Relaxed surfaces of InMo3F12 (P21/c)

Miller indices refer to the conventional cell with roughly a = 15.4 Å, b = 5.2 Å, c = 5.7 Å, beta = 97.1°. A slab's termination, or an adsorbate's site, needn't be the most stable one. Unless it was free, the lattice is the bulk crystal's, which may come from another functional.

A (100) slab (48 F, 4 In and 12 Mo atoms), relaxed in r2SCAN with the first 46 atoms held:
64
Lattice="5.2185 0 0 0 5.7102 0 0 0 45.2628" pbc="T T F"
F 4.253 1.138 12.521
F 3.574 3.993 12.521
Mo 2.609 0.021 13.027
Mo 0 2.876 13.027
F 1.644 1.759 13.533
F 0.965 4.614 13.533
F 4.52 2.644 14.941
F 3.308 5.499 14.941
F 0.97 0.677 16.342
F 1.64 3.532 16.342
Mo 0.001 2.41 16.854
Mo 2.608 5.265 16.854
F 3.581 1.287 17.368
F 4.247 4.143 17.368
F 0.726 2.18 18.764
F 1.883 5.035 18.764
F 4.296 0.155 20.156
F 3.531 3.01 20.156
In 0 1.931 20.698
In 2.609 4.787 20.698
F 1.687 0.853 21.24
F 0.922 3.708 21.24
F 4.493 1.683 22.631
F 3.335 4.538 22.631
F 1.638 2.575 24.028
F 0.972 5.431 24.028
Mo 5.218 1.453 24.541
Mo 2.61 4.308 24.541
F 3.579 0.331 25.053
F 4.249 3.186 25.053
F 0.698 1.219 26.454
F 1.911 4.074 26.454
F 3.574 2.104 27.862
F 4.253 4.959 27.862
Mo 0 0.987 28.368
Mo 2.609 3.842 28.368
F 0.965 2.725 28.875
F 1.644 5.58 28.875
F 4.52 0.754 30.282
F 3.308 3.609 30.282
F 1.64 1.643 31.684
F 0.97 4.498 31.684
Mo 0.001 0.521 32.196
Mo 2.608 3.376 32.196
F 4.247 2.253 32.709
F 3.581 5.108 32.709
F 3.593 0.729 7.47
F 1.135 1.67 8.679
F 1.736 4.474 8.666
Mo 2.759 0.5 9.187
Mo 0.149 3.34 9.241
F 3.729 2.243 9.747
F 4.36 5.029 9.749
F 1.926 0.244 11.126
F 0.767 3.119 11.115
F 0.676 0.292 34.148
F 1.795 3.141 34.052
F 3.629 1.212 35.502
F 4.363 3.917 35.459
In 2.635 2.929 35.911
In 0.04 0.027 36.146
F 1.789 4.646 36.56
F 1.113 1.794 36.655
F 4.386 5.427 37.86

A (011) slab (144 F, 12 In and 36 Mo atoms), relaxed in r2SCAN:
192
Lattice="7.7356 0 0 -2.7894 30.7885 0 0 0 26.109" pbc="T T F"
F 6.865 3.283 7.321
F 5.47 18.677 7.321
F 0.906 14.953 7.93
F -0.489 30.347 7.929
F 3.404 5.475 7.971
F 2.009 20.868 7.97
F 6.89 9.185 8.053
F 5.495 24.579 8.053
F 4.192 1.769 8.573
F 1.817 3.287 8.592
F 0.03 5.632 8.648
F 4.728 14.786 8.638
F 2.798 17.163 8.573
F 0.422 18.681 8.592
F -1.364 21.026 8.647
F 3.333 30.18 8.637
F 3.649 9.09 8.75
F -0.689 12.827 8.684
F -2.084 28.221 8.684
F 1.237 10.618 8.82
F 2.254 24.484 8.75
F -0.158 26.012 8.82
F 5.359 6.847 9.042
F 3.963 22.241 9.042
Mo -0.152 3.575 9.069
Mo -1.547 18.969 9.069
Mo 3.684 3.722 9.237
In -0.872 14.893 9.207
In 2.66 15.168 9.176
Mo 2.289 19.116 9.237
In -2.267 30.287 9.207
In 1.265 30.562 9.176
Mo 3.143 10.999 9.319
F 2.676 13.004 9.321
Mo 1.748 26.393 9.32
F 1.28 28.398 9.32
F -0.048 1.483 9.39
Mo 3.396 7.074 9.361
Mo -0.492 7.476 9.368
Mo -0.71 10.845 9.398
F -1.443 16.878 9.391
Mo 2 22.468 9.361
Mo -1.888 22.87 9.368
Mo -2.105 26.239 9.397
F 5.646 4.006 9.717
F 1.493 7.78 9.702
F 4.251 19.4 9.717
F 0.098 23.174 9.702
F 5.077 11.3 9.797
F 3.681 26.693 9.797
F 0.893 15.332 10.324
F -0.502 30.726 10.324
F 3.066 5.337 10.356
F 1.671 20.73 10.356
F 6.742 9.136 10.472
F 5.346 24.53 10.472
F 3.654 2.709 11.033
F 2.259 18.103 11.033
F 0.608 3.791 11.059
F -0.475 6.478 11.135
F 6.309 14.328 11.131
F 3.477 15.321 11.077
F -0.787 19.186 11.059
F -1.87 21.872 11.136
F 4.913 29.722 11.13
F 2.082 30.714 11.076
F 3.855 7.92 11.175
F 2.802 10.578 11.218
F -0.184 11.682 11.182
F 2.46 23.314 11.175
F 1.407 25.971 11.218
F -1.58 27.075 11.181
F 1.065 1.331 12.494
F 6.169 2.71 12.495
F 4.569 5.201 12.522
F -0.329 16.726 12.494
F 4.775 18.104 12.495
F 3.174 20.595 12.521
F 3.831 12.835 12.59
F 2.436 28.228 12.589
F 1.933 6.515 12.733
F 0.367 9.046 12.688
F 5.415 10.438 12.695
F 1.24 14.122 12.677
F 0.538 21.909 12.733
F -1.028 24.44 12.688
F 4.02 25.832 12.695
F -0.155 29.515 12.677
Mo 4.242 3.208 12.932
Mo 2.847 18.602 12.932
Mo 0.368 3.194 12.966
Mo -1.026 18.588 12.966
Mo -0.003 7.059 13.054
Mo 3.865 7.059 13.054
Mo -0.374 10.925 13.143
In -0.7 14.757 13.055
In 3.168 14.757 13.054
Mo -1.397 22.453 13.054
Mo 2.47 22.453 13.054
Mo -1.769 26.319 13.143
In -2.095 30.15 13.054
In 1.773 30.15 13.054
Mo 3.489 10.91 13.177
Mo 2.094 26.304 13.177
F 2.316 3.681 13.414
F -0.372 5.073 13.421
F 5.797 7.603 13.376
F 5.096 15.392 13.432
F 0.921 19.075 13.414
F -1.767 20.467 13.421
F 4.403 22.998 13.376
F 3.701 30.785 13.432
F 3.899 1.284 13.519
F 2.505 16.679 13.52
F 3.161 8.918 13.587
F 1.561 11.408 13.614
F -1.071 12.787 13.615
F 1.767 24.312 13.588
F 0.166 26.803 13.614
F -2.466 28.181 13.615
F 0.179 2.437 14.927
F 4.928 3.541 14.891
F 3.875 6.198 14.934
F -1.215 17.832 14.928
F 3.534 18.936 14.891
F 2.481 21.593 14.934
F 0.47 7.64 14.973
F -0.613 10.327 15.05
F 2.859 14.193 15.033
F 0.028 15.185 14.979
F -0.925 23.035 14.973
F -2.008 25.721 15.05
F 1.464 29.586 15.032
F -1.368 30.579 14.978
F 4.077 11.409 15.076
F 2.682 26.804 15.076
F 0.988 4.982 15.637
F -0.405 20.377 15.637
F 4.664 8.782 15.753
F 5.443 14.181 15.785
F 3.27 24.176 15.753
F 4.048 29.574 15.785
F 2.654 2.819 16.312
F 1.26 18.214 16.312
F 6.237 6.339 16.407
F 2.085 10.113 16.392
F 4.843 21.733 16.407
F 0.69 25.507 16.392
Mo 0.705 3.273 16.711
Mo 0.487 6.642 16.741
Mo 4.335 7.044 16.748
F 0.043 12.635 16.718
Mo -0.689 18.668 16.712
Mo -0.907 22.037 16.74
Mo 2.941 22.439 16.748
F -1.352 28.029 16.718
F 5.055 1.115 16.788
Mo 4.587 3.119 16.789
F 3.661 16.509 16.789
Mo 3.193 18.514 16.789
Mo 4.047 10.397 16.872
In 3.676 14.345 16.933
In -0.528 14.62 16.902
Mo 2.652 25.791 16.872
In 2.281 29.739 16.933
In -1.923 30.014 16.902
Mo 0.147 10.543 17.04
Mo -1.248 25.938 17.04
F 2.372 7.271 17.067
F 0.978 22.666 17.067
F 6.493 3.5 17.289
F 5.099 18.895 17.289
F 0.684 1.291 17.425
F 4.081 5.028 17.359
F -0.71 16.686 17.425
F 2.687 20.423 17.359
F -0.036 8.486 17.461
F 5.914 10.831 17.517
F 3.538 12.35 17.536
F 1.608 14.727 17.472
F -1.43 23.881 17.461
F 4.519 26.226 17.517
F 2.143 27.744 17.536
F 0.213 30.121 17.471
F 0.84 4.933 18.056
F 4.327 8.644 18.138
F -0.554 20.328 18.056
F 2.932 24.039 18.139
F 5.43 14.56 18.18
F 4.035 29.954 18.179
F 0.865 10.835 18.788
F -0.529 26.229 18.788

A (100) slab (48 F, 4 In and 12 Mo atoms), relaxed in r2SCAN with the first 44 atoms held:
64
Lattice="5.2185 0 0 0 5.7102 0 0 0 43.8709" pbc="T T F"
F 4.253 1.138 12.521
F 3.574 3.993 12.521
Mo 2.609 0.021 13.027
Mo 0 2.876 13.027
F 1.644 1.759 13.533
F 0.965 4.614 13.533
F 4.52 2.644 14.941
F 3.308 5.499 14.941
F 0.97 0.677 16.342
F 1.64 3.532 16.342
Mo 0.001 2.41 16.854
Mo 2.608 5.265 16.854
F 3.581 1.287 17.368
F 4.247 4.143 17.368
F 0.726 2.18 18.764
F 1.883 5.035 18.764
F 4.296 0.155 20.156
F 3.531 3.01 20.156
In 0 1.931 20.698
In 2.609 4.787 20.698
F 1.687 0.853 21.24
F 0.922 3.708 21.24
F 4.493 1.683 22.631
F 3.335 4.538 22.631
F 1.638 2.575 24.028
F 0.972 5.431 24.028
Mo 5.218 1.453 24.541
Mo 2.61 4.308 24.541
F 3.579 0.331 25.053
F 4.249 3.186 25.053
F 0.698 1.219 26.454
F 1.911 4.074 26.454
F 3.574 2.104 27.862
F 4.253 4.959 27.862
Mo 0 0.987 28.368
Mo 2.609 3.842 28.368
F 0.965 2.725 28.875
F 1.644 5.58 28.875
F 4.52 0.754 30.282
F 3.308 3.609 30.282
F 1.64 1.643 31.684
F 0.97 4.498 31.684
Mo 0.001 0.521 32.196
Mo 2.608 3.376 32.196
F 3.342 0.654 7.46
F 4.485 3.51 7.459
F 1.018 1.61 8.76
F 1.588 4.466 8.76
Mo 2.631 0.478 9.164
Mo 5.193 3.333 9.164
F 3.635 2.182 9.748
F 4.188 5.037 9.749
F 1.932 0.249 11.109
F 0.676 3.104 11.109
F 4.235 2.242 32.73
F 3.593 5.097 32.731
F 0.758 0.301 34.098
F 1.857 3.156 34.1
F 3.479 0.873 35.747
F 4.358 3.731 35.74
In 2.532 2.73 36.04
In 0.089 5.585 36.039
F 0.934 1.616 36.862
F 1.682 4.47 36.864

A (010) slab (96 F, 8 In and 24 Mo atoms), relaxed in r2SCAN:
128
Lattice="5.7102 0 0 -3.7788 30.6828 0 0 0 24.3509" pbc="T T F"
F 2.831 7.854 6.402
F 0.672 11.219 6.386
F 0.94 23.195 6.402
F -1.221 26.559 6.388
F 3.318 1.879 7.259
F 1.429 17.22 7.26
F 1.33 13.679 7.538
F -0.56 29.02 7.539
F 2.173 5.451 7.618
F 0.284 20.793 7.619
F 0.777 2.658 7.672
F -1.112 17.998 7.672
Mo 2.012 7.476 8.045
Mo 1.492 11.586 8.029
Mo 0.123 22.817 8.046
Mo -0.397 26.928 8.029
In 2.919 0.214 8.365
Mo 2.336 3.51 8.429
F 1.758 9.561 8.35
In 1.03 15.555 8.365
Mo 0.446 18.851 8.429
F -0.132 24.902 8.351
F -0.792 14.852 9.023
F -2.682 30.193 9.022
F 4.082 4.327 9.277
F 0.327 7.208 9.278
F 3.156 11.932 9.268
F 2.193 19.669 9.277
F -1.562 22.549 9.279
F 1.267 27.273 9.268
F 2.477 1.829 9.612
F 0.588 17.17 9.613
F 0.449 11.95 9.733
F -1.441 27.291 9.734
F 3.033 7.24 9.788
F 2.238 14.801 9.842
F 1.143 22.581 9.789
F 0.349 30.143 9.842
F 1.261 4.44 9.895
F -0.628 19.781 9.895
F -1.1 9.58 10.112
F -2.99 24.921 10.113
F 5.411 1.918 10.187
F 3.522 17.259 10.188
In 0.16 0.021 10.834
Mo -0.923 7.661 10.829
Mo -1.283 11.489 10.812
In -1.73 15.362 10.834
Mo -2.812 23.002 10.83
Mo -3.173 26.831 10.812
Mo -0.461 3.858 10.864
Mo -2.35 19.2 10.864
F -1.459 13.41 11.497
F -3.348 28.752 11.497
F 4.989 5.768 11.562
F 3.1 21.11 11.562
F 1.934 0.41 11.797
F 0.044 15.752 11.798
F 3.56 3.317 11.884
F 0.735 8.156 11.923
F 2.787 11.034 11.944
F 1.671 18.659 11.885
F -1.155 23.498 11.924
F 0.898 26.376 11.944
F 3.59 8.156 12.427
F -0.068 11.034 12.407
F 1.701 23.498 12.428
F -1.957 26.376 12.407
F 0.705 3.317 12.466
F -1.184 18.659 12.467
F 4.789 0.41 12.553
F 2.9 15.752 12.554
F 2.134 5.768 12.788
F 0.245 21.11 12.789
F 1.396 13.41 12.854
F -0.493 28.751 12.854
In 3.015 0.021 13.517
Mo 2.395 3.858 13.487
Mo 1.932 7.661 13.521
Mo 1.572 11.489 13.539
In 1.126 15.362 13.517
Mo 0.505 19.2 13.487
Mo 0.043 23.002 13.522
Mo -0.317 26.831 13.539
F 2.556 1.918 14.163
F 1.755 9.58 14.238
F 0.667 17.259 14.164
F -0.135 24.922 14.239
F 4.116 4.44 14.456
F -0.617 14.801 14.509
F 2.227 19.781 14.456
F -2.506 30.143 14.509
F 0.178 7.24 14.562
F 3.304 11.95 14.617
F -1.712 22.581 14.563
F 1.414 27.291 14.618
F 5.333 1.829 14.738
F 3.443 17.17 14.739
F 1.227 4.328 15.073
F 3.182 7.207 15.072
F 0.301 11.932 15.083
F -0.662 19.669 15.074
F 1.293 22.549 15.073
F -1.589 27.273 15.083
F 2.063 14.852 15.329
F 0.174 30.193 15.328
Mo 5.191 3.51 15.922
Mo 3.301 18.851 15.922
In 0.064 0.214 15.986
F -1.097 9.56 16
In -1.825 15.555 15.986
F -2.987 24.902 16.001
Mo -0.843 7.476 16.305
Mo -1.363 11.586 16.322
Mo -2.732 22.817 16.306
Mo -3.252 26.928 16.322
F 3.632 2.657 16.679
F 5.028 5.451 16.732
F 1.742 17.999 16.679
F 3.139 20.793 16.733
F -1.526 13.679 16.812
F -3.415 29.02 16.812
F 0.464 1.879 17.091
F -1.426 17.22 17.092
F -0.025 7.854 17.949
F -1.913 23.195 17.949
F 3.524 11.218 17.962
F 1.638 26.56 17.964

A (001) slab (96 F, 8 In and 24 Mo atoms), relaxed in r2SCAN:
128
Lattice="5.2185 0 0 0 30.9146 0 0 0 25.1934" pbc="T T F"
F 1.233 0.674 6.943
F 1.233 16.131 6.943
F 3.877 4.699 6.999
F 1.263 8.547 6.981
F 3.877 20.157 6.999
F 1.263 24.005 6.98
F 3.889 12.374 7.054
F 3.888 27.832 7.053
F 0.628 3.273 8.305
Mo 5.14 5.204 8.32
F 4.525 7.163 8.316
Mo 0.045 9.077 8.333
F 0.699 11.024 8.312
F 0.627 18.73 8.305
Mo 5.14 20.661 8.32
F 4.526 22.62 8.315
Mo 0.045 24.534 8.332
F 0.699 26.482 8.311
In 0.078 1.262 8.379
Mo 5.136 12.919 8.374
F 4.384 14.84 8.431
In 0.078 16.719 8.379
Mo 5.136 28.377 8.373
F 4.384 30.298 8.431
F 3.579 1.964 9.289
F 3.579 17.421 9.29
F 1.609 5.861 9.414
F 3.588 9.753 9.429
F 1.609 21.318 9.413
F 3.588 25.21 9.428
F 1.598 13.609 9.463
F 1.598 29.067 9.463
F 1.005 1.038 10.216
F 4.337 4.998 10.152
F 0.86 8.892 10.164
F 4.335 12.689 10.204
F 1.005 16.495 10.216
F 4.337 20.455 10.152
F 0.86 24.349 10.163
F 4.335 28.147 10.203
F 1.971 3.661 11.143
F 1.971 19.118 11.142
In 2.706 1.725 11.18
Mo 2.625 5.612 11.158
F 3.267 7.553 11.16
Mo 2.578 9.483 11.174
F 1.904 11.417 11.192
Mo 2.629 13.332 11.197
F 3.408 15.235 11.224
In 2.706 17.182 11.18
Mo 2.625 21.069 11.157
F 3.267 23.01 11.159
Mo 2.578 24.941 11.174
F 1.904 26.874 11.191
Mo 2.629 28.789 11.197
F 3.408 30.693 11.223
F 4.399 2.397 12.163
F 0.994 6.247 12.208
F 4.21 10.102 12.234
F 4.399 17.855 12.163
F 0.994 21.705 12.207
F 4.21 25.559 12.233
F 1.006 13.979 12.258
F 1.006 29.436 12.257
F 3.615 5.317 12.936
F 3.615 20.775 12.936
F 1.79 1.441 13.031
F 1.601 9.194 12.961
F 3.603 13.049 12.986
F 1.79 16.899 13.031
F 1.601 24.651 12.96
F 3.603 28.506 12.985
In 0.097 2.114 14.013
F 0.799 4.061 13.97
Mo 0.019 5.964 13.997
F 4.514 7.879 14.002
Mo 5.187 9.813 14.02
F 0.657 11.743 14.035
Mo 0.016 13.684 14.036
In 0.096 17.571 14.013
F 0.799 19.518 13.969
Mo 0.019 21.422 13.996
F 4.513 23.337 14.001
Mo 5.187 25.27 14.019
F 0.657 27.2 14.034
Mo 0.016 29.142 14.035
F 4.58 0.178 14.051
F 4.58 15.636 14.051
F 3.614 2.801 14.977
F 1.726 6.607 14.991
F 3.469 10.404 15.031
F 1.728 14.299 15.042
F 3.614 18.259 14.977
F 1.726 22.064 14.99
F 3.469 25.862 15.03
F 1.728 29.756 15.041
F 4.207 5.687 15.731
F 4.207 21.144 15.73
F 0.979 9.543 15.765
F 4.218 13.435 15.78
F 0.979 25 15.764
F 4.218 28.892 15.779
F 0.97 1.875 15.904
F 0.97 17.333 15.904
In 2.687 2.577 16.814
F 1.775 4.456 16.763
Mo 2.527 6.377 16.82
In 2.687 18.034 16.814
F 1.775 19.914 16.762
Mo 2.527 21.835 16.819
F 3.237 0.566 16.888
F 3.308 8.272 16.883
Mo 2.654 10.219 16.861
F 1.917 12.133 16.878
Mo 2.531 14.092 16.874
F 3.237 16.024 16.889
F 3.309 23.729 16.881
Mo 2.654 25.677 16.86
F 1.916 27.591 16.877
Mo 2.531 29.549 16.873
F 1.279 6.921 18.141
F 1.279 22.38 18.14
F 3.872 10.749 18.214
F 1.268 14.597 18.195
F 3.843 18.623 18.25
F 3.872 26.207 18.212
F 1.268 30.054 18.194
F 3.843 3.165 18.25
